Relaxed structures: MoSc on amorphous HfO2

The learned potential PET-MAD made the oxide and the electrode by melting and quenching. DFT then relaxed the atoms toward forces of 0.1 eV/Å.

A periodic stack of oxide and electrode (Hf42Mo30O84Sc30), relaxed in r2SCAN:
186
Lattice="10.5 0 0 0 10.5 0 0 0 25.9629" pbc="T T T"
O 8.76 3.25 0.141
Hf 3.701 5.788 0.06
Hf 5.309 0.318 0.359
O 1.046 2.304 0.999
Hf 6.652 7.139 0.96
O 6.711 9.285 0.959
O 10.45 7.969 1.064
O 5.296 5.813 1.548
O 8.832 0.853 1.569
O 3.205 4.311 1.622
O 0.477 4.728 1.583
O 2.797 6.942 1.613
O 1.629 10.196 1.767
O 4.352 9.653 1.851
Hf 10.143 9.753 2.017
O 8.419 6.611 2.139
O 5.789 1.258 2.229
Hf 10.428 6.419 2.361
Hf 1.711 3.337 2.612
Hf 2.826 8.773 2.748
Hf 6.464 9.76 3.025
Hf 3.988 5.483 3.064
O 6.245 7.718 3.083
O 8.545 9.063 3.201
Hf 8.78 1.985 3.253
O 0.834 7.974 3.396
O 2.727 1.829 3.562
O 0.007 3.026 3.736
Hf 4.714 1.827 3.844
O 10.151 0.469 3.878
O 4.979 3.917 3.992
O 2.278 4.814 4.032
O 3.77 7.356 4.006
Hf 8.11 7.163 4.121
O 7.552 0.715 4.166
O 9.702 5.761 4.203
O 7.87 3.386 4.343
O 4.992 10.36 4.429
O 2.179 9.735 4.605
O 6.755 6.038 5.066
Hf 1.279 1.111 5.225
O 6.947 8.81 5.23
Hf 5.27 7.461 5.31
Hf 8.779 9.998 5.344
Hf 9.586 4.059 5.438
O 9.444 8.059 5.445
Hf 0.997 8.281 5.485
O 5.381 2.027 5.8
Hf 6.18 4.135 5.793
O 2.337 2.667 6.037
O 10.159 2.165 6.141
Hf 2.558 4.748 6.115
O 4.518 5.704 6.159
O 1.869 6.722 6.259
O 0.169 10.086 6.285
Hf 5.738 0.009 6.448
O 8.061 4.314 6.717
O 4.707 8.694 6.724
O 0.553 4.596 6.818
O 7.705 0.271 6.891
Sc 3.793 2.217 7.499
Sc 0.486 2.765 8.038
Sc 1.019 6.247 8.245
Sc 3.426 8.766 8.302
Sc 0.386 9.797 8.324
Sc 4.605 5.317 8.383
Sc 7.879 1.229 8.707
Sc 8.205 4.792 8.693
Mo 4.557 0.582 9.427
Mo 9.359 7.242 9.86
Mo 1.926 0.739 10.166
Sc 2.536 3.558 10.237
Sc 5.888 2.881 10.27
Mo 3.119 6.384 10.418
Mo 9.399 2.95 10.451
Sc 6.358 7.629 10.469
Mo 1.017 8.202 10.474
Mo 6.418 0.135 10.823
Mo 0.126 5.326 10.932
Sc 9.453 10.339 11.042
Sc 3.835 9.088 11.305
Mo 4.892 5.073 11.447
Sc 7.832 5.061 11.728
Mo 7.841 1.648 12.255
Sc 3.631 1.36 12.483
Sc 0.587 2.26 12.489
Mo 1.285 9.745 12.495
Sc 9.384 7.714 12.623
Mo 1.941 6.983 12.682
Mo 2.814 4.493 12.98
Mo 4.598 6.97 13.04
Sc 6.452 9.549 13.47
Sc 5.618 3.36 13.666
Mo 8.511 3.339 13.926
Mo 9.335 0.041 14.106
Sc 0.243 5.223 14.214
Mo 3.324 8.917 14.172
Sc 6.885 6.207 14.482
Mo 1.608 0.365 14.808
Mo 2.631 2.84 14.813
Mo 0.622 8.224 14.844
Mo 7.674 1.469 15.354
Mo 10.404 2.186 15.396
Sc 3.313 5.935 15.397
Mo 8.716 7.986 15.509
Sc 4.647 0.691 15.808
Mo 5.205 8.123 15.816
Mo 8.804 4.638 16.086
Mo 6.977 9.69 16.288
Mo 2.402 8.78 16.596
Sc 6.322 3.458 16.838
Mo 1.389 4.127 16.788
Sc 9.781 10.086 17.118
Mo 9.865 3.01 17.594
Sc 0.258 6.548 17.58
Sc 1.98 1.333 17.738
Sc 7.082 6.828 17.675
Sc 3.228 6.439 18.513
Sc 4.495 9.101 18.483
Mo 1.625 9.189 18.738
O 6.226 2.869 18.759
O 8.47 0.207 18.914
Hf 6.601 0.91 19.222
Hf 4.288 3.175 19.427
O 0.249 5.856 19.638
Hf 1.131 3.921 19.738
O 7.595 7.044 19.712
O 2.475 2.216 19.762
O 3.086 4.846 19.935
O 4.777 7.119 19.885
O 5.844 9.623 19.902
Hf 9.98 0.354 20.175
O 10.24 2.354 20.389
O 4.808 1.499 20.502
O 1.404 10.324 20.679
O 5.452 4.368 20.83
Hf 9.207 6.367 20.758
O 9.863 8.626 20.939
Hf 6.367 8.055 21.025
Hf 3.127 0.684 21.241
O 7.271 1.641 21.243
O 8.692 4.446 21.27
Hf 4.176 5.852 21.468
Hf 1.439 8.386 21.498
Hf 6.972 3.554 21.779
O 2.357 6.638 21.833
O 1.107 3.849 21.935
O 7.128 9.608 22.128
O 9.721 0.557 22.227
O 7.983 7.217 22.338
O 3.224 9.348 22.267
Hf 10.04 2.596 22.493
O 10.4 6.472 22.473
O 5.098 7.36 22.541
O 2.844 1.676 22.905
Hf 9.055 9.088 22.882
O 3.54 4.636 22.951
Hf 6.75 0.776 23.208
O 5.633 2.607 23.316
Hf 1.48 5.344 23.257
O 0.622 8.951 23.303
O 7.143 4.811 23.387
O 8.169 2.399 23.562
O 9.966 4.271 23.798
Hf 8.79 6.066 23.936
Hf 4.024 8.489 23.999
Hf 3.77 2.979 24.108
O 5.257 10.102 24.325
O 8.181 10.357 24.281
O 2.573 6.906 24.54
O 0.257 1.928 24.576
O 9.164 7.943 24.58
O 2.176 4.158 24.979
Hf 6.917 3.748 25.051
O 0.242 6.014 25.132
Hf 0.722 8.059 25.134
O 2.484 9.388 25.198
O 4.972 4.209 25.385
Hf 8.929 1.226 25.497
O 6.728 1.601 25.547
O 5.016 7.342 25.488
O 7.567 5.752 25.646
O 3.639 1.475 25.719
Hf 0.216 3.866 25.703
Hf 1.726 0.676 25.846
O 10.371 10.196 25.887

A periodic stack of oxide and electrode (Hf42Mo30O84Sc30), relaxed in r2SCAN:
186
Lattice="10.5 0 0 0 10.5 0 0 0 25.2286" pbc="T T T"
Hf 7.787 7.034 0.021
Hf 7.865 0.098 0.198
O 0.547 0.775 0.184
O 4.534 1.076 0.339
Hf 5.365 3.002 0.281
O 9.268 8.472 0.338
O 6.634 9.034 0.294
O 7.149 1.909 0.717
Hf 2.487 7.347 1.027
O 1.018 5.699 1.073
O 3.742 9.007 1.149
O 9.547 3.137 1.719
O 2.372 0.886 1.825
O 6.229 4.168 1.801
O 6.877 6.866 1.799
O 9.03 0.144 1.914
O 4.066 3.057 1.912
O 4.135 6.49 1.903
Hf 5.425 8.254 2.009
Hf 0.406 1.484 2.118
Hf 4.415 1.039 2.416
O 1.39 8.21 2.368
O 9.397 6.707 2.519
O 5.967 10.132 2.49
Hf 7.663 2.997 2.617
Hf 10.383 4.808 2.616
Hf 9.95 8.675 2.573
Hf 4.47 4.739 2.98
O 1.075 3.114 3.218
O 6.144 1.861 3.433
O 8.425 4.634 3.627
O 8.191 8.728 3.586
O 0.434 0.224 3.743
O 2.627 5.255 3.694
Hf 7.541 6.625 3.741
Hf 7.394 0.085 3.968
O 3.63 0.193 4.041
O 8.636 1.775 4.113
O 5.784 7.899 4.066
O 5.876 5.261 4.309
O 0.262 5.331 4.558
O 0.35 8.315 4.579
O 4.056 3.287 4.781
Hf 1.972 9.846 4.866
Hf 1.755 6.675 4.979
O 3.154 8.101 4.983
Hf 1.979 3.625 5.074
O 5.943 10.403 5.421
O 2.023 1.491 5.539
Hf 10.109 1.262 5.588
O 8.379 6.884 5.563
Hf 4.351 1.339 5.746
O 0.024 3.207 5.836
O 8.619 10.284 5.764
Hf 9.235 4.807 5.995
Hf 5.016 8.474 5.989
Hf 5.328 4.468 6.195
O 2.538 5.243 6.244
Hf 9.587 8.441 6.407
O 7.313 4.6 6.648
O 3.443 9.929 6.634
O 0.685 10.067 6.588
O 5.825 2.476 6.669
O 0.885 7.292 6.745
O 5.289 6.532 6.791
Sc 7.051 0.671 7.128
Sc 7.439 6.593 7.563
Sc 2.131 1.074 7.691
Mo 0.233 3.2 8.106
Sc 1.836 8.492 8.083
Mo 10.382 6.098 8.179
Mo 2.227 4.537 8.277
Mo 4.694 10.091 8.508
Sc 4.697 2.566 8.593
Sc 7.889 3.667 8.61
Sc 9.798 0.379 8.724
Sc 4.681 6.194 8.935
Mo 7.126 8.967 8.902
Mo 9.694 8.081 9.468
Mo 6.899 1.069 10.041
Mo 1.624 2.157 10.149
Mo 3.763 8.596 10.286
Mo 2.009 6.814 10.476
Sc 0.255 4.781 10.622
Mo 1.439 9.996 10.557
Mo 6.056 3.634 10.688
Mo 3.426 4.043 10.679
Sc 7.825 6.502 10.731
Mo 6.106 9.014 11.185
Sc 4.057 0.879 11.332
Sc 9.497 2.032 11.345
Mo 8.777 9.663 11.329
Mo 6.876 1.2 12.441
Sc 5.076 6.372 12.351
Mo 2.475 5.66 12.629
Mo 0.144 8.522 12.615
Mo 1.091 0.323 12.879
Sc 1.734 3.021 12.891
Sc 3.032 8.611 12.942
Sc 4.811 3.375 13.223
Sc 7.596 4.115 13.195
Sc 10.202 5.689 13.318
Mo 5.613 9.807 13.587
Sc 7.703 7.87 13.659
Mo 9.738 2.751 14.091
Sc 9.055 0.095 14.276
Mo 3.759 0.658 14.528
Mo 1.803 6.832 15.092
Sc 6.434 1.458 15.296
Mo 3.859 5.402 15.276
Mo 6.247 5.994 15.259
Mo 10.005 7.806 15.25
Mo 1.083 1.836 15.387
Mo 3.373 2.928 15.496
Sc 1.57 9.608 15.537
Mo 0.677 4.725 15.624
Sc 4.538 8.322 15.747
Mo 8.619 5.767 16.073
Sc 8.843 2.962 16.549
Sc 7.525 8.727 16.788
Sc 5.638 3.643 17.265
Sc 10.193 0.071 17.451
Sc 0.507 6.953 17.648
Hf 3.394 1.239 17.839
Sc 2.353 4.204 17.817
Sc 5.745 6.518 18.036
O 9.412 1.842 18.179
O 7.35 9.955 18.485
O 5.183 2.094 18.583
O 2.018 2.391 18.835
Hf 7.468 1.45 18.891
Hf 8.584 5.169 18.851
O 3.963 10.162 18.89
O 7.255 3.585 19.098
O 4.725 4.788 19.115
O 0.481 0.062 19.435
O 2.007 5.446 19.452
O 7.296 6.607 19.498
O 4.639 7.537 19.48
Hf 5.586 9.339 19.477
O 10.118 6.96 19.574
O 10.196 4.106 19.79
Hf 0.236 2.095 19.867
Hf 5.298 3.138 20.414
Hf 3.661 6.147 20.415
Hf 0.447 8.847 20.382
O 6.307 0.973 20.557
O 8.87 1.383 20.603
Hf 0.505 5.64 20.912
O 1.934 7.451 20.959
O 3.813 2.128 21.182
Hf 7.758 7.244 21.353
O 6.281 8.713 21.43
O 9.262 8.696 21.443
O 4.241 4.582 21.68
O 9.035 5.562 21.688
O 0.923 2.242 21.759
O 6.682 3.106 21.975
Hf 7.601 1.308 22.139
O 6.568 5.867 22.273
O 4.15 7.133 22.263
O 1.02 9.512 22.311
O 1.636 4.803 22.368
Hf 2.789 3.023 22.549
Hf 7.923 4.448 23.044
Hf 2.429 8.023 22.97
O 0.41 7.001 23.058
O 8.877 2.67 23.171
O 7.966 7.965 23.413
Hf 5.734 8.878 23.434
Hf 4.843 5.552 23.469
Hf 9.948 8.771 23.515
O 6.601 0.216 23.563
Hf 0.204 1.721 23.637
O 3.82 9.418 23.608
O 9.136 0.194 23.699
O 2.347 1.402 23.698
O 3.975 3.74 24.154
Hf 0.737 5.371 24.317
O 0.716 3.441 24.415
O 6.425 4.46 24.413
O 2.739 6.39 24.352
O 5.712 7.08 24.521
O 9.053 5.533 24.551
O 1.553 8.741 24.789
Hf 2.663 0.084 25.175

A periodic stack of oxide and electrode (Hf42Mo30O84Sc30), relaxed in r2SCAN:
186
Lattice="10.5 0 0 0 10.5 0 0 0 25.0802" pbc="T T T"
O 5.849 0.644 0.139
Hf 2.752 7.344 0.138
O 5.968 5.388 0.335
Hf 0.798 4.432 0.38
Hf 6.421 9.268 0.399
Hf 2.458 0.353 0.492
O 7.58 7.5 0.741
O 9.347 5.379 0.881
O 7.805 2.123 1.032
Hf 10.022 7.371 1.15
Hf 9.478 0.737 1.259
O 10.218 2.951 1.308
O 1.279 6.317 1.441
O 2.582 9.027 1.363
O 3.933 6.472 1.577
O 4.995 3.11 1.732
O 2.448 3.88 1.688
O 9.806 9.285 1.794
O 3.977 0.668 1.958
Hf 8.545 3.816 2.03
O 7.466 10.232 2.003
Hf 5.939 6.652 2.096
O 5.35 8.656 2.063
O 1.429 1.02 2.181
Hf 6.038 1.317 2.234
O 7.081 5.107 2.861
Hf 3.099 2.337 2.988
Hf 2.841 5.559 3.025
Hf 3.71 9.258 3.119
O 9.772 7.205 3.272
O 9.38 0.902 3.396
O 7.268 2.649 3.45
O 7.262 7.635 3.494
Hf 8.534 9.225 3.582
O 9.356 4.32 3.776
O 4.921 6.031 3.85
O 2.65 7.587 3.852
O 4.941 1.951 3.962
O 3.671 3.99 4.103
Hf 0.854 0.69 4.17
O 1.397 2.678 4.21
O 2.865 0.288 4.314
Hf 5.791 3.937 4.289
O 1.263 5.433 4.26
Hf 8.287 6.109 4.391
O 6.955 0.044 4.497
O 0.243 9.282 4.476
Hf 0.713 7.35 4.963
Hf 8.251 1.632 5.155
O 4.623 8.848 5.248
Hf 5.026 0.329 5.253
Hf 0.275 3.995 5.275
O 6.978 5.106 5.513
Hf 4.023 6.884 5.577
O 10.368 1.216 5.882
O 9.803 5.966 5.88
O 6.411 2.619 6.017
O 9.055 3.216 6.366
O 2.192 6.985 6.353
Mo 7.796 9.697 6.469
O 4.441 5.161 6.611
Mo 10.091 9.635 6.579
O 3.926 1.448 6.79
O 1.568 3.868 6.826
Hf 3.527 3.421 7.123
Sc 7.415 4.114 7.267
Sc 9.034 7.181 7.594
Sc 5.415 8.793 7.616
Sc 6.01 1.393 7.816
Sc 9.693 1.65 7.857
Sc 1.734 7.898 8.036
Sc 2.832 0.734 8.539
Sc 4.644 5.918 8.58
Sc 1.121 4.297 8.773
Mo 8.039 9.813 9.031
Mo 5.969 3.498 9.849
Mo 3.404 3.415 9.895
Mo 3.769 8.745 9.884
Sc 0.293 9.721 9.902
Mo 7.408 5.602 10.011
Mo 6.382 8.067 10.213
Mo 9.221 3.921 10.31
Mo 8.031 1.511 10.392
Mo 0.493 1.986 10.424
Mo 9.102 7.412 10.423
Sc 5.385 0.685 10.668
Sc 1.538 6.345 10.794
Sc 4.597 5.946 11.522
Mo 2.647 0.691 11.567
Mo 7.969 9.912 11.868
Mo 1.155 3.61 12.024
Mo 2.459 8.634 11.96
Mo 7.051 3.712 12.155
Mo 5.225 9.102 12.306
Mo 9.606 5.258 12.44
Mo 10.236 8.019 12.43
Mo 0.498 0.277 12.572
Sc 4.136 2.878 12.685
Mo 9.271 2.224 12.842
Sc 7.249 6.919 12.775
Mo 6.649 1.318 13.531
Sc 1.961 5.792 13.843
Mo 4.217 7.578 13.886
Mo 9.11 9.827 14.067
Sc 3.89 0.021 14.309
Sc 5.393 4.986 14.454
Sc 1.418 2.006 14.566
Mo 7.983 4.098 14.606
Sc 1.349 8.821 14.603
Mo 10.35 4.107 14.914
Sc 9.298 6.833 14.853
Sc 6.591 9.144 14.925
Mo 8.471 1.557 15.216
Mo 4.895 2.019 15.896
Sc 3.566 7.781 16.585
Sc 3.41 4.271 16.687
Mo 6.565 3.432 16.792
Sc 6.494 6.329 16.817
Sc 9.692 9.553 17.063
Sc 2.452 0.826 17.278
Sc 6.779 0.558 17.389
Sc 9.911 2.715 17.413
Sc 9.966 5.946 17.547
O 0.844 10.02 18.431
O 9.803 7.937 18.541
O 6.042 7.218 18.637
O 1.104 2.368 18.708
O 6.978 2.395 18.745
O 1.239 6.13 18.661
O 3.176 8.167 18.651
O 3.378 4.008 18.769
O 9.725 4.268 18.829
Hf 4.756 2.372 18.876
O 3.213 0.867 19.247
Hf 7.855 7.88 19.228
Hf 7.669 4.431 19.321
O 5.852 0.178 19.366
Hf 4.365 6.127 19.353
Hf 1.169 8.081 19.366
Hf 1.41 4.355 19.512
Hf 4.181 9.633 19.91
Hf 0.996 0.824 20.001
O 5.772 4.935 20.192
Hf 7.585 1.14 20.392
O 9.603 1.222 20.438
O 8.385 6.191 20.35
O 2.846 5.5 20.739
O 4.629 7.767 20.703
O 7.951 9.25 20.719
O 1.978 9.468 20.764
O 4.945 2.291 21.12
O 7.497 3.129 21.082
O 0.555 4.476 21.348
O 0.419 7.446 21.27
O 1.854 1.726 21.677
O 4.452 10.089 21.902
Hf 5.885 4.043 21.99
Hf 9.608 5.862 22.059
O 7.218 0.625 22.348
O 10.257 10.129 22.534
Hf 3.656 1.472 22.566
Hf 2.204 5.043 22.638
Hf 4.721 8.079 22.677
Hf 1.221 8.748 22.727
Hf 8.363 9.373 22.681
O 3.829 3.77 22.798
O 5.512 6.13 22.801
O 7.93 5.004 22.894
O 2.787 7.319 23.016
Hf 0.324 1.645 23.21
O 8.889 7.446 23.188
O 6.612 8.483 23.45
O 2.409 10.295 23.519
O 9.101 2.369 23.591
O 0.439 5.625 23.66
O 5.994 3.141 23.887
O 1.304 3.271 23.865
Hf 7.116 6.389 24.028
Hf 7.324 1.663 24.087
O 3.544 1.897 24.578
O 2.876 5.274 24.632
O 8.301 10.29 24.63
O 0.8 8.133 24.669
O 4.519 8.336 24.72
O 0.481 0.732 24.963
Hf 4.385 3.866 25.04

A periodic stack of oxide and electrode (Hf42Mo30O84Sc30), relaxed in r2SCAN:
186
Lattice="10.5 0 0 0 10.5 0 0 0 25.3618" pbc="T T T"
Hf 5.753 4.472 0.058
O 9.137 9.215 0.117
O 4.352 0.395 0.195
Hf 3.028 2.022 0.204
O 1.058 1.619 0.535
Hf 3.453 7.222 0.452
Hf 7.654 7.379 0.464
O 9.172 3.533 0.895
O 6.982 0.082 1.235
O 9.528 6.675 1.225
O 1.743 6.347 1.264
O 5.381 7.765 1.325
O 5.937 2.947 1.351
O 4.279 5.436 1.44
Hf 7.768 2.108 1.609
O 7.081 5.598 1.597
O 3.104 8.802 1.746
O 0.588 9.817 1.679
Hf 5.023 9.773 1.785
O 3.085 3.226 1.883
Hf 9.051 9.722 2.156
Hf 9.147 5.053 2.348
O 7.751 8.195 2.483
O 3.447 0.749 2.581
Hf 2.494 5.037 2.592
O 8.917 1.022 2.893
O 0.511 4.347 2.904
Hf 5.591 5.925 3.009
O 8.066 3.538 3.106
Hf 1.965 9.959 3.149
Hf 4.292 2.439 3.529
O 6.153 1.577 3.683
O 3.63 6.384 3.69
O 4.975 9.435 3.812
O 9.899 9.169 3.908
O 5.516 4.179 4.001
O 8.936 6.074 4.088
O 0.963 0.982 4.166
Hf 0.602 2.933 4.354
O 2.641 3.739 4.414
O 6.112 7.024 4.641
Hf 8.104 7.895 4.581
Hf 7.278 3.128 4.883
O 2.311 8.848 4.881
O 7.627 9.916 4.949
Hf 4.155 7.923 5.073
Hf 9.493 0.296 5.183
O 9.235 2.308 5.175
Hf 5.773 0.18 5.318
O 4.069 1.441 5.263
O 1.117 6.396 5.888
O 0.522 3.974 6.01
O 7.691 4.639 6.047
O 9.54 7.905 6.005
Hf 9.586 5.701 6.237
O 6.455 1.925 6.311
Hf 2.525 4.976 6.263
O 5.098 9.077 6.436
O 4.036 6.423 6.482
Hf 0.951 8.37 6.582
O 0.221 10.29 6.66
Sc 6.311 5.997 6.796
Sc 4.362 2.261 7.182
Sc 0.305 3.236 7.936
Mo 8.622 7.614 7.879
O 2.038 7.757 8.112
Sc 7.319 1.911 8.206
Sc 6.012 9.199 8.378
Mo 9.286 10.242 8.403
Sc 3.721 6.741 8.751
Mo 2.913 3.882 8.932
Sc 0.644 6.479 9.047
Sc 1.938 1.11 9.259
Mo 5.354 3.802 9.539
Sc 8.637 4.708 9.484
Mo 6.272 6.286 9.64
Mo 5.023 1.032 9.933
Mo 9.519 1.681 9.986
Mo 8.199 7.862 10.335
Mo 7.512 10.471 10.611
Mo 1.042 3.841 10.673
Sc 10.425 9.394 10.717
Mo 5.575 8.168 11.102
Mo 6.884 2.607 11.242
Sc 3.209 9.842 11.357
Mo 3.689 2.265 11.481
Sc 4.375 4.931 11.853
Mo 0.933 1.466 11.957
Sc 10.188 6.496 12.03
Mo 9.613 3.563 12.184
Sc 7.243 5.51 12.176
Sc 2.556 7.155 12.278
Mo 8.826 0.805 12.663
Mo 8.117 8.52 12.766
Sc 5.89 0.111 12.992
Mo 0.774 9.687 13.325
Sc 1.725 4.054 13.464
Mo 5.649 7.369 13.599
Mo 2.886 1.064 13.663
Mo 7.589 3.107 13.701
Mo 3.67 8.806 14.035
Mo 4.872 2.86 14.118
Sc 8.444 6.308 14.738
Sc 10.489 1.839 14.848
Sc 0.852 7.462 14.983
Mo 9.02 9.418 15.041
Mo 6.161 4.844 15.126
Sc 3.605 5.771 15.161
Sc 7.416 1.19 15.608
Mo 2.868 2.678 15.647
Mo 6.5 8.64 15.573
Mo 1.718 10.122 15.604
Mo 4.657 0.298 15.666
Mo 3.711 8.902 16.822
Sc 8.184 4.086 16.933
Sc 5.217 2.864 17.189
Hf 10.234 10.064 17.377
O 7.369 2.099 17.491
Sc 5.378 6.656 17.474
Sc 8.634 7.624 17.47
Sc 1.738 4.376 17.639
Sc 2.518 0.933 17.768
Sc 1.848 7.533 17.903
Sc 6.414 10.036 17.97
O 10.447 8.296 18.521
O 7.844 4.324 18.982
O 0.453 5.41 19.336
O 5.489 2.599 19.393
O 2.759 4.148 19.443
Hf 7.538 2.324 19.483
O 5.399 5.96 19.506
O 7.855 0.189 19.693
O 8.302 7.535 19.726
Hf 3.635 9.228 19.729
O 5.633 9.213 19.735
O 2.895 0.682 19.853
O 9.541 2.615 20.139
Hf 3.449 5.883 20.15
O 2.175 7.603 20.126
Hf 10.344 7.154 20.246
Hf 3.684 2.56 20.26
Hf 7.231 5.755 20.261
O 0.23 0.227 20.896
Hf 0.274 4.068 20.906
Hf 7.202 9.123 20.988
O 9.324 5.572 21.356
O 7.271 1.956 21.515
O 1.754 2.704 21.455
Hf 9.267 1.259 21.742
O 4.283 4.04 21.708
O 1.84 5.413 21.738
O 6.894 4.569 21.833
Hf 1.793 0.752 21.938
O 4.035 6.902 21.891
O 7.029 7.183 21.858
O 2.924 9.527 21.905
O 0.298 7.87 21.993
O 4.232 1.455 22.05
O 5.649 9.266 22.316
Hf 2.177 7.725 22.538
O 8.278 10.107 22.518
Hf 5.891 2.83 22.651
O 9.607 3.233 22.668
Hf 8.391 5.203 23.227
Hf 5.551 7.345 23.238
O 0.11 1.025 23.339
Hf 3.025 4.633 23.28
Hf 4.403 10.401 23.472
O 6.129 1.053 23.799
O 2.455 0.585 23.968
O 7.128 3.628 24.148
O 2.105 6.332 24.115
O 8.944 7.045 24.077
O 3.907 8.399 24.15
O 10.177 4.934 24.336
O 4.453 5.782 24.297
O 4.401 3.224 24.368
O 1.87 3.409 24.38
O 6.806 6.067 24.449
O 1.19 8.581 24.407
Hf 7.596 10.391 24.441
O 6.618 8.657 24.603
Hf 10.334 2.903 24.655
Hf 0.222 6.785 24.96
Hf 0.486 10.33 25.03
O 8.908 1.293 25.214

A periodic stack of oxide and electrode (Hf42Mo30O84Sc30), relaxed in r2SCAN:
186
Lattice="10.5 0 0 0 10.5 0 0 0 25.6086" pbc="T T T"
Hf 5.867 3.716 0.024
Hf 2.106 4.571 0.048
Hf 4.495 9.901 0.027
Hf 1.134 1.132 0.211
Hf 10.107 8.456 0.527
O 9.633 1.854 0.603
O 7.752 4.806 0.591
Hf 7.651 0.975 0.689
O 5.742 1.895 1.013
O 1.046 9.795 1.116
O 0.095 4.34 1.212
O 8.763 7.116 1.18
O 8.749 9.759 1.378
O 6.38 7.02 1.609
O 6.221 9.929 1.573
O 2.347 5.349 1.836
O 5.555 4.411 1.924
O 3.704 9.284 1.852
O 1.273 1.995 2.034
O 0.609 7.545 2.089
O 7.864 2.204 2.356
Hf 7.553 8.398 2.424
Hf 7.333 5.296 2.546
Hf 9.81 2.771 2.573
Hf 0.66 5.608 2.85
O 3.963 1.284 2.857
Hf 1.969 9.001 2.858
Hf 5.494 2.732 3.036
O 9.182 4.633 3.143
Hf 5.12 10.169 3.355
Hf 2.3 2.001 3.749
O 1.098 3.732 3.816
O 7.93 6.838 3.791
O 1.328 0.091 3.873
O 6.716 9.134 4.15
O 6.821 4.019 4.189
O 6.139 1.269 4.314
O 3.906 3.322 4.314
O 1.849 7.505 4.326
O 3.729 9.303 4.423
O 9.67 2.05 4.53
O 9.709 9.052 4.806
O 10.469 5.792 4.975
Hf 8.447 5.751 5.508
Hf 10.373 0.334 5.561
Hf 7.435 2.349 5.561
O 1.592 1.829 5.702
Hf 3.4 7.795 5.708
Hf 0.412 3.628 5.802
O 4.564 6.211 5.801
Hf 7.947 8.832 5.896
Hf 0.332 7.626 5.973
O 8.214 0.474 6.076
Hf 4.122 4.306 6.081
O 8.79 3.842 6.21
O 7.074 7.049 6.305
O 2.161 4.433 6.373
O 5.795 3.156 6.488
O 1.302 9.57 6.543
O 2.057 7.039 7.044
O 4.276 8.681 7.289
Sc 2.265 0.784 7.381
Sc 5.679 7.068 7.745
Mo 8.987 7.216 8.031
Sc 8.267 0.531 8.214
Sc 1.588 5.3 8.241
Sc 9.169 3.921 8.345
Sc 5.724 3.068 8.484
Mo 0.039 9.505 8.494
Sc 2.715 8.077 8.794
Sc 5.162 10.059 8.851
Mo 0.356 1.358 9.229
Mo 7.765 8.669 9.745
Mo 4.592 5.381 9.796
Sc 2.941 2.93 9.968
Sc 7.359 5.7 10.035
Mo 10.256 6.678 10.054
Mo 2.58 10.495 10.142
Mo 5.168 7.804 10.341
Sc 7.366 2.292 10.793
Mo 0.605 9.058 10.982
Mo 9.258 0.268 11.11
Sc 0.081 3.652 11.127
Sc 2.392 6.173 11.386
Mo 6.912 9.905 11.915
Sc 4.589 1.389 12.039
Mo 4.971 4.137 11.952
Mo 1.513 1.003 12.07
Sc 3.868 9.159 12.345
Sc 8.919 7.706 12.369
Sc 5.72 6.777 12.641
Sc 8.149 4.502 12.721
Mo 2.313 3.356 12.907
Mo 7.179 1.598 13.546
Mo 9.723 10.182 13.595
Sc 1.648 8.448 14.032
Mo 3.294 5.429 14.148
Sc 0.185 5.596 14.059
Sc 10.359 2.392 14.156
Mo 6.093 4.448 14.318
Mo 7.182 8.95 14.286
Mo 2.266 0.773 14.468
Mo 4.11 2.634 14.553
Mo 7.854 6.593 14.895
Sc 5.09 10.496 15.051
Mo 8.508 0.71 15.541
Mo 8.406 3.706 15.503
Mo 9.888 8.329 15.466
Sc 4.968 7.285 15.559
Mo 1.457 4.025 16.099
Mo 2.063 6.293 16.11
Mo 4.42 4.387 16.248
Mo 0.393 0.07 16.35
Mo 6.971 5.162 16.86
Sc 2.922 1.764 17.124
Sc 6.511 2.133 17.051
Sc 7.619 9.041 17.11
Sc 9.723 5.996 17.331
Sc 2.113 8.745 17.267
Sc 9.819 2.555 17.62
Sc 3.716 5.688 18.432
O 7.762 5.797 18.623
O 8.616 8.449 18.925
O 3.227 1.742 19.149
O 7.242 1.686 19.217
O 10.434 6.3 19.294
O 6.417 9.604 19.299
O 9.348 3.569 19.424
O 4.876 7.102 19.513
O 1.828 8.569 19.5
Hf 1.765 0.333 19.692
Hf 7.313 3.936 19.687
Hf 6.942 7.43 19.725
O 10.268 10.248 19.819
Hf 0.529 4.502 19.906
O 3.776 10.034 19.853
Hf 5.325 0.884 19.967
O 5.288 3.235 19.995
Hf 10.391 8.197 19.981
Hf 8.19 10.435 20.081
O 2.616 4.946 20.28
Hf 3.413 3.047 20.644
Hf 3.734 8.254 20.616
O 1.184 2.377 20.689
O 6.955 5.714 20.844
O 7.902 8.625 21.314
O 6.685 0.452 21.62
O 9.117 0.911 21.733
O 4.17 1.493 21.699
O 7.471 3.422 21.681
O 0.425 5.341 21.805
O 1.695 10.443 21.779
O 0.084 8.069 21.985
O 4.993 8.66 22.124
O 4.487 5.619 22.247
O 2.653 7.485 22.194
Hf 0.331 1.515 22.412
Hf 2.389 5.365 22.463
O 2.751 3.399 22.647
Hf 6.444 5.023 22.628
Hf 7.624 1.863 22.994
Hf 6.86 9.211 23.043
O 6.597 7.061 23.122
O 9.533 2.735 23.337
Hf 9.887 6.608 23.307
Hf 1.578 9.033 23.258
O 5.715 3.14 23.491
Hf 4.035 2.002 23.709
Hf 4.488 7.201 23.678
O 8.32 5.304 23.784
O 0.537 0.178 24.035
O 5.307 0.442 24.064
O 7.822 0.146 24.232
O 2.905 5.925 24.346
O 8.629 7.991 24.332
O 0.362 5.271 24.437
O 3.274 8.783 24.413
O 0.628 7.796 24.509
O 5.617 5.576 24.721
O 1.133 2.901 24.85
O 5.796 8.412 24.899
O 7.6 2.656 24.966
Hf 9.493 3.795 25.069
O 3.058 0.86 25.195
O 3.816 3.462 25.317
Hf 7.25 6.746 25.255
